Relaxed structures from a DFT study of an ordered monolayer of the amine C12H27N (R-NH2 → RNH2*, R = dodecyl) on bare monoclinic ZrO2(-111)

They can include metastable forms, forms that only their symmetry keeps from distorting, and reference structures, such as a clean host or a free molecule. Many lattices were held, and may come from another functional. Learned potentials proposed many of the starting structures, and made any amorphous part.

A slab (24 C, 54 H, 2 N, 24 O and 12 Zr atoms), relaxed in rev-vdW-DF2 with the first 12 atoms held:
116
Lattice="6.3199 3.705 0 -5.6504 3.705 0 0 0 48" pbc="T T F"
O -3.968 3.232 1
O 5.032 4.147 1.446
O -1.214 4.237 1.537
Zr -2.443 2.347 1.899
O 2.582 4.364 1.926
O 1.8 2.027 2.142
Zr 3.832 2.599 2.155
Zr 0.589 0.353 2.428
Zr 0.657 3.833 2.431
O 0.226 5.848 2.948
O -0.562 2.257 3.149
O -3.377 3.098 3.498
O 3.755 2.923 4.144
O 1.036 3.907 4.523
O 0.246 0.3 4.74
Zr -0.104 5.769 5.057
Zr -0.274 2.279 5.332
O -1.384 4.165 5.31
Zr -3.364 3.578 5.537
O -2.248 1.719 5.566
Zr 2.784 3.838 5.768
O 1.79 1.866 6.112
O 1.645 5.692 6.322
O 4.579 3.013 6.631
O -0.309 2.586 7.398
O -3.072 3.604 7.757
O 2.435 3.72 7.869
Zr 1.422 1.797 8.41
Zr 2.046 5.711 8.498
Zr 4.515 3.27 8.61
O 0.034 5.158 8.643
O -5.398 3.805 8.867
Zr -1.21 3.562 8.983
O 3.99 5.23 9.265
O -2.341 5.492 9.436
O 0.444 2.746 9.909
H 1.11 4.371 10.794
N 1.628 5.271 10.916
H -1.611 2.249 11.232
H -2.993 3.145 11.184
H -5.192 3.599 11.205
N -1.975 3.209 11.266
H 2.503 5.04 11.399
H -0.204 6.172 11.373
C 0.86 6.319 11.633
H 3.506 2.263 12.174
H -3.528 4.929 12.411
C -1.644 3.874 12.532
H -0.568 4.116 12.525
C -2.5 5.114 12.776
H 0.024 1.131 13.208
C 1.005 6.402 13.157
H 4.862 3.889 13.335
H -1.801 3.177 13.378
H 2.078 6.471 13.428
H 0.626 5.487 13.646
C 5.912 3.934 13.685
H 2.758 3.875 14.148
H 1.288 2.899 14.196
C -2.537 5.445 14.264
C 2.307 2.982 14.623
H -1.505 5.558 14.648
H -2.956 4.576 14.81
C -0.402 0.407 15.208
H -2.179 1.639 15.233
H -0.671 2.554 15.214
H 0.642 0.451 15.574
C -1.156 1.664 15.657
H 5.469 3.223 15.688
C 2.222 3.183 16.135
H 0.44 4.41 16.133
H 1.946 5.329 16.121
H 1.748 2.293 16.591
H 3.247 3.219 16.554
C 1.462 4.436 16.56
H -3.029 3.098 17.108
H -1.519 4.009 17.096
C -1.255 1.859 17.172
H -0.238 1.891 17.61
C -2.016 3.132 17.555
H 4.57 4.687 17.629
C 1.377 4.59 18.078
H -0.397 5.825 18.1
H 1.114 6.735 18.093
H 0.893 3.693 18.508
H 2.402 4.606 18.498
C 0.626 5.841 18.526
H -3.918 4.594 18.968
H -2.408 5.505 18.961
C -2.144 3.357 19.064
C -2.909 4.633 19.424
H -2.645 2.486 19.525
H -1.134 3.394 19.517
H -0.38 0.735 20.04
H 4.424 3.541 20.041
C 0.54 5.997 20.044
C 5.442 3.554 20.476
H 0.048 5.107 20.481
H 1.562 6.012 20.47
H 0.841 2.41 20.803
H 2.355 3.309 20.81
C -3.047 4.87 20.93
C 1.842 2.447 21.274
H -3.556 4.005 21.394
H -2.041 4.906 21.39
H -1.225 2.19 22.019
C 5.341 3.725 21.992
H 3.564 4.994 22.01
H 0.039 0.029 22.424
C -1.726 1.288 22.406
H 4.842 2.839 22.426
C 1.693 2.686 22.776
H 1.141 3.617 22.984
H 1.149 1.86 23.26
H 2.677 2.765 23.266
H -1.79 1.385 23.501

A slab (24 C, 54 H, 2 N, 24 O and 12 Zr atoms), relaxed in rev-vdW-DF2 with the first 12 atoms held:
116
Lattice="6.3199 3.705 0 -5.6504 3.705 0 0 0 48" pbc="T T F"
O -3.968 3.232 1
O 5.032 4.147 1.446
O -1.214 4.237 1.537
Zr -2.443 2.347 1.899
O 2.582 4.364 1.926
O 1.8 2.027 2.142
Zr 3.832 2.599 2.155
Zr 0.589 0.353 2.428
Zr 0.657 3.833 2.431
O 0.226 5.848 2.948
O -0.562 2.257 3.149
O -3.377 3.098 3.498
O 3.756 2.925 4.144
O 1.037 3.904 4.522
O 0.248 0.303 4.74
Zr -0.103 5.767 5.057
Zr -0.274 2.282 5.334
O -1.383 4.168 5.31
Zr -3.364 3.578 5.534
O -2.248 1.722 5.563
Zr 2.789 3.839 5.769
O 1.789 1.868 6.117
O 1.647 5.686 6.312
O 4.591 3.026 6.632
O -0.311 2.582 7.403
O -3.077 3.606 7.747
O 2.451 3.719 7.875
Zr 1.423 1.776 8.394
Zr 2.048 5.701 8.489
Zr 4.529 3.264 8.613
O 0.022 5.14 8.624
O -5.389 3.787 8.899
Zr -1.229 3.532 9.007
O -2.302 1.562 9.281
O -2.346 5.492 9.417
O 0.431 2.709 9.909
H 1.324 4.017 10.578
N 1.735 4.979 10.741
H 2.664 4.883 11.162
H -0.187 5.63 11.181
H 1.043 6.881 11.304
N -1.831 3.551 11.518
C 0.84 5.82 11.538
H -2.207 2.601 11.616
H -3.693 4.482 11.779
H -0.882 3.51 11.909
H -2.322 5.551 11.856
C -2.675 4.562 12.195
C 0.891 5.643 13.051
H -0.168 0.322 13.301
H 4.703 3.031 13.301
H 0.503 4.652 13.358
H 1.943 5.68 13.398
C -2.715 4.526 13.731
C 0.092 6.776 13.68
H 1.091 1.95 13.908
H 2.542 2.944 13.893
H -3.145 3.57 14.086
H -1.683 4.563 14.13
C 2.126 2 14.298
H -0.894 1.562 15.213
H 3.929 4.338 15.223
C 0.064 6.838 15.199
H -0.4 5.925 15.617
H 1.098 6.864 15.596
C 4.948 4.371 15.654
C 2.08 2.09 15.83
H 0.277 3.292 15.934
H 1.768 4.232 15.916
H 1.625 1.171 16.245
H 3.112 2.119 16.229
C 1.309 3.317 16.338
H -1.763 2.987 17.058
H 3.059 5.761 17.072
C 4.845 4.553 17.161
C -2.252 2.109 17.526
H -0.459 0.894 17.6
H 4.362 3.668 17.615
C 1.248 3.441 17.866
H -0.542 4.66 17.934
H 0.957 5.586 17.922
H 0.78 2.534 18.291
H 2.277 3.466 18.272
C 0.486 4.68 18.348
H -4.171 3.543 18.908
H -2.675 4.477 18.883
C -2.381 2.341 19.027
C -3.163 3.607 19.364
H -1.372 2.398 19.477
H 3.452 5.169 19.495
C 0.405 4.831 19.872
H -1.373 6.062 19.868
H 0.133 6.977 19.866
H -0.08 3.938 20.31
H 1.427 4.855 20.298
C -0.356 6.087 20.305
H 0.58 1.39 20.695
H 2.09 2.297 20.686
C -3.302 3.867 20.861
C 1.578 1.445 21.17
H -3.803 3.006 21.342
H -2.296 3.921 21.32
H -1.406 1.013 21.756
H 3.406 3.806 21.759
C -0.469 6.277 21.82
C 4.416 3.841 22.209
H -0.966 5.397 22.271
H 0.543 6.308 22.267
C 1.425 1.715 22.664
H 0.873 2.651 22.857
H 0.882 0.896 23.16
H 2.408 1.799 23.152
C 4.292 4.05 23.718
H 3.726 4.965 23.951
H 3.774 3.206 24.2
H 5.282 4.141 24.193

A slab (24 C, 54 H, 2 N, 24 O and 12 Zr atoms), relaxed in rev-vdW-DF2 with the first 12 atoms held:
116
Lattice="6.3199 3.705 0 -5.6504 3.705 0 0 0 48" pbc="T T F"
O -3.968 3.232 1
O 5.032 4.147 1.446
O -1.214 4.237 1.537
Zr -2.443 2.347 1.899
O 2.582 4.364 1.926
O 1.8 2.027 2.142
Zr 3.832 2.599 2.155
Zr 0.589 0.353 2.428
Zr 0.657 3.833 2.431
O 0.226 5.848 2.948
O -0.562 2.257 3.149
O -3.377 3.098 3.498
O 3.777 2.985 4.148
O 1.053 3.925 4.522
O 0.242 0.306 4.754
Zr -0.12 5.779 5.08
O -1.417 4.176 5.16
Zr -0.271 2.306 5.289
Zr -3.357 3.608 5.527
O -2.214 1.731 5.661
Zr 2.823 3.826 5.796
O 1.77 1.903 6.093
O 1.649 5.679 6.323
O 4.529 2.876 6.711
O -0.216 2.927 7.304
O -3.052 3.677 7.672
O 2.478 3.787 7.934
Zr 1.426 1.865 8.354
Zr 2.002 5.816 8.397
O 0.169 0.219 8.479
Zr 4.488 3.345 8.788
Zr -1.186 3.595 8.908
O 0.12 5.276 9.018
O -2.454 1.753 9.351
O -2.389 5.441 9.428
O 0.301 2.623 9.847
H -3.341 4.324 10.881
N 5.112 3.545 11.097
H 0.501 7.275 11.12
H -3.178 2.714 11.217
H 4.789 4.498 11.3
N -3.748 3.545 11.421
H 3.533 2.389 11.824
H -0.529 5.316 11.871
C -1.058 6.266 12.069
H 1.617 2.307 12.566
H 0.15 1.377 12.764
C -3.704 3.887 12.851
C 1.182 1.469 13.142
H -2.662 3.992 13.228
H -4.151 3.052 13.419
H -1.988 1.37 13.484
C 4.712 2.931 13.551
H 2.875 4.078 13.593
H 0.123 6.763 13.833
C 3.914 4.17 13.967
H -1.302 5.768 14.132
H 0.8 3.928 14.472
C 1.156 1.794 14.632
H -0.669 2.955 14.565
H 2.19 1.904 15.011
C 0.355 3.049 14.977
H 0.73 0.934 15.184
H -2.762 2.814 15.48
C 3.891 4.38 15.486
H 2.078 5.559 15.529
H 4.931 4.45 15.861
C 3.108 5.616 15.933
H 3.462 3.481 15.968
H -0.045 5.436 16.421
C 0.279 3.295 16.483
H -1.53 4.483 16.454
H 1.306 3.367 16.892
C -0.509 4.542 16.879
H -0.171 2.409 16.97
H -3.588 4.236 17.412
H 1.24 7.002 17.432
C 3.037 5.798 17.451
H -2.257 2.144 17.864
C -4.061 3.344 17.865
H 2.574 4.905 17.91
H 3.256 2.234 18.386
H 4.753 3.167 18.373
C -0.6 4.729 18.394
H -1.07 3.834 18.844
H 0.423 4.772 18.817
C -1.374 5.977 18.816
H -0.305 1.057 19.312
H 1.196 1.982 19.307
C -4.169 3.542 19.377
C 0.706 1.1 19.762
H -3.154 3.586 19.816
H 1.667 6.363 19.833
H 2.402 3.68 20.309
H 3.911 4.592 20.313
C -1.472 6.151 20.332
C 3.418 3.704 20.75
H -1.958 5.26 20.775
H -0.452 6.178 20.764
H -1.19 2.559 21.158
H 0.322 3.462 21.165
C 0.575 1.318 21.271
C -0.188 2.596 21.626
H 0.071 0.447 21.729
H 1.583 1.353 21.727
H -3.267 2.345 22.283
C 3.306 3.881 22.265
H 1.525 5.144 22.263
H 2.807 2.995 22.699
H 4.32 3.896 22.704
C 2.551 5.148 22.668
C -0.334 2.827 23.129
H -0.886 3.757 23.343
H -0.878 1.999 23.611
H 0.65 2.905 23.618
H 2.477 5.248 23.762

A slab (12 C, 27 H, 1 N, 24 O and 12 Zr atoms), relaxed in rev-vdW-DF2 with the first 12 atoms held:
76
Lattice="6.3199 3.705 0 -5.6504 3.705 0 0 0 48" pbc="T T F"
O -3.968 3.232 1
O 5.032 4.147 1.446
O -1.214 4.237 1.537
Zr -2.443 2.347 1.899
O 2.582 4.364 1.926
O 1.8 2.027 2.142
Zr 3.832 2.599 2.155
Zr 0.589 0.353 2.428
Zr 0.657 3.833 2.431
O 0.226 5.848 2.948
O -0.562 2.257 3.149
O -3.377 3.098 3.498
O 3.756 2.934 4.15
O 1.037 3.904 4.521
O 0.247 0.299 4.741
Zr -0.11 5.766 5.067
Zr -0.271 2.277 5.303
O -1.388 4.168 5.305
Zr -3.369 3.574 5.537
O -2.242 1.721 5.572
Zr 2.786 3.838 5.788
O 1.792 1.871 6.119
O 1.644 5.675 6.318
O 4.579 3.02 6.655
O -0.284 2.611 7.366
O -3.098 3.608 7.728
O 2.454 3.718 7.918
Zr 1.436 1.781 8.419
Zr 2.035 5.727 8.523
Zr 4.515 3.251 8.647
O 0.022 5.159 8.605
Zr -1.204 3.504 8.908
O -5.416 3.813 8.873
O -2.309 1.604 9.283
O -2.347 5.427 9.463
O 0.386 2.73 9.89
H 1.38 4.148 10.657
N 1.698 5.133 10.816
H -0.226 5.928 11.031
H 2.605 5.103 11.296
H -4.532 3.973 11.388
H -1.137 1.029 11.483
C 0.688 5.824 11.645
C -5.17 3.484 12.146
C -0.707 0.695 12.447
H -1.645 3.388 12.382
H 0.392 5.192 12.502
H 0.549 2.408 12.835
H 4.823 3.827 12.975
H -4.548 3.352 13.051
C -0.338 1.92 13.281
H -2.308 5.568 13.329
C -1.477 2.934 13.381
H -2.418 2.409 13.637
H -0.215 4.463 14.248
H -0.041 1.596 14.299
H 2.531 4.085 14.269
C -1.224 4.04 14.406
C -2.255 5.165 14.361
H -3.26 4.753 14.57
H 4.677 3.035 15.115
H 1.729 6.319 15.186
C 3.684 2.599 15.338
C 2.624 3.699 15.306
H -1.199 3.597 15.422
H 1.639 3.26 15.552
H -2.426 1.604 16.003
C 1.832 5.943 16.222
C 2.912 4.862 16.255
H -1.893 5.9 16.367
H 0.858 5.485 16.473
H -3.253 3.892 16.932
H 0.648 0.47 17.101
C -4.214 3.407 17.167
H 3.01 4.474 17.288
H -4.166 3.066 18.214

A slab (12 C, 27 H, 1 N, 24 O and 12 Zr atoms), relaxed in rev-vdW-DF2 with the first 12 atoms held:
76
Lattice="6.3199 3.705 0 -5.6504 3.705 0 0 0 48" pbc="T T F"
O -3.968 3.232 1
O 5.032 4.147 1.446
O -1.214 4.237 1.537
Zr -2.443 2.347 1.899
O 2.582 4.364 1.926
O 1.8 2.027 2.142
Zr 3.832 2.599 2.155
Zr 0.589 0.353 2.428
Zr 0.657 3.833 2.431
O 0.226 5.848 2.948
O -0.562 2.257 3.149
O -3.377 3.098 3.498
O 3.759 2.942 4.148
O 1.038 3.905 4.52
O 0.249 0.301 4.743
Zr -0.11 5.768 5.067
Zr -0.269 2.28 5.302
O -1.391 4.168 5.29
Zr -3.366 3.574 5.54
O -2.239 1.721 5.578
Zr 2.786 3.843 5.787
O 1.795 1.874 6.119
O 1.643 5.676 6.321
O 4.568 3.007 6.656
O -0.275 2.648 7.355
O -3.082 3.604 7.73
O 2.457 3.734 7.918
Zr 1.448 1.791 8.406
Zr 2.033 5.736 8.538
Zr 4.51 3.265 8.645
O 0.03 5.175 8.647
O -5.419 3.832 8.803
Zr -1.191 3.511 8.91
O -2.309 1.604 9.306
O -2.342 5.436 9.459
O 0.4 2.725 9.876
H 1.494 4.153 10.692
N 1.714 5.16 10.862
H 0.119 0.326 11.083
H 2.633 5.204 11.32
H -0.317 5.471 11.28
C 0.655 5.684 11.762
H -1.17 2.237 12.002
C 0.781 7.178 12.034
H 4.323 3.649 12.501
H -4.567 3.686 12.518
H 0.655 5.12 12.716
C 5.294 3.996 12.915
C -1.038 1.817 13.018
H -2.373 4.283 12.995
H -0.043 2.17 13.351
H 3.216 5.674 13.669
H 5.361 3.55 13.927
C -2.109 2.361 13.963
H 2.151 2.638 14.02
C -2.158 3.889 14.009
H -1.156 4.278 14.275
H -4.19 4.031 14.749
H -1.932 1.969 14.985
C 2.395 2.259 15.033
C -3.189 4.436 14.997
H 1.104 4.72 15.083
H 3.396 2.664 15.273
H 0.373 2.397 15.795
C 1.377 2.797 16.04
H -2.957 4.056 16.011
C 1.316 4.324 16.096
H 0.01 6.812 16.136
H 2.312 4.722 16.371
H -0.727 4.464 16.786
H 1.621 2.405 17.047
C 0.267 4.857 17.074
C 0.219 6.384 17.131
H 1.183 6.801 17.469
H 5.087 3.038 17.819
H 0.473 4.453 18.083

A slab (12 C, 27 H, 1 N, 24 O and 12 Zr atoms), relaxed in rev-vdW-DF2 with the first 12 atoms held:
76
Lattice="6.3199 3.705 0 -5.6504 3.705 0 0 0 48" pbc="T T F"
O -3.968 3.232 1
O 5.032 4.147 1.446
O -1.214 4.237 1.537
Zr -2.443 2.347 1.899
O 2.582 4.364 1.926
O 1.8 2.027 2.142
Zr 3.832 2.599 2.155
Zr 0.589 0.353 2.428
Zr 0.657 3.833 2.431
O 0.226 5.848 2.948
O -0.562 2.257 3.149
O -3.377 3.098 3.498
O 3.774 2.975 4.15
O 1.053 3.923 4.523
O 0.241 0.306 4.754
Zr -0.119 5.777 5.076
O -1.414 4.176 5.171
Zr -0.273 2.306 5.296
Zr -3.358 3.61 5.525
O -2.221 1.728 5.654
Zr 2.824 3.817 5.798
O 1.766 1.902 6.097
O 1.647 5.672 6.316
O 4.547 2.889 6.719
O -0.234 2.891 7.323
O -3.068 3.68 7.663
O 2.469 3.765 7.938
Zr 1.419 1.85 8.382
Zr 2 5.798 8.38
O 0.186 0.192 8.576
Zr 4.476 3.326 8.799
Zr -1.218 3.577 8.923
O 0.119 5.257 9.037
O -2.473 1.763 9.329
O -2.386 5.43 9.437
O 0.274 2.602 9.866
N 5.097 3.622 11.099
H 2.38 3.703 11.086
H -1.033 0.929 11.163
H 0.353 6.855 11.196
H -1.575 5.757 12.01
H 0.04 3.68 12.083
C 2.796 3.776 12.107
C 4.18 3.14 12.158
H 2.861 4.852 12.362
H 1.774 1.994 12.735
C 1.846 3.05 13.06
H -2.379 3.334 13.063
C 0.438 3.64 13.114
H 4.623 3.297 13.161
H 0.482 4.682 13.489
H -0.51 1.768 13.634
C -0.495 2.814 14.001
H 2.277 3.031 14.081
C -1.928 3.34 14.077
H 1.599 6.729 14.151
H -1.915 4.4 14.397
H 3.496 5.179 14.721
C -2.806 2.535 15.036
H -0.075 2.763 15.027
C -4.239 3.054 15.149
H -0.677 6.475 15.268
H -4.221 4.121 15.445
H 1.217 4.901 15.856
H -2.34 2.542 16.041
C 1.232 5.969 16.148
H 2.657 2.454 16.323
C -0.202 6.484 16.269
H 5.467 3.841 16.585
H -1.072 4.619 16.927
H 1.718 6.005 17.143
C -1.07 5.68 17.237
C 3.144 2.494 17.313
H 3.119 3.545 17.646
H 2.528 1.905 18.01
H -0.611 5.703 18.243
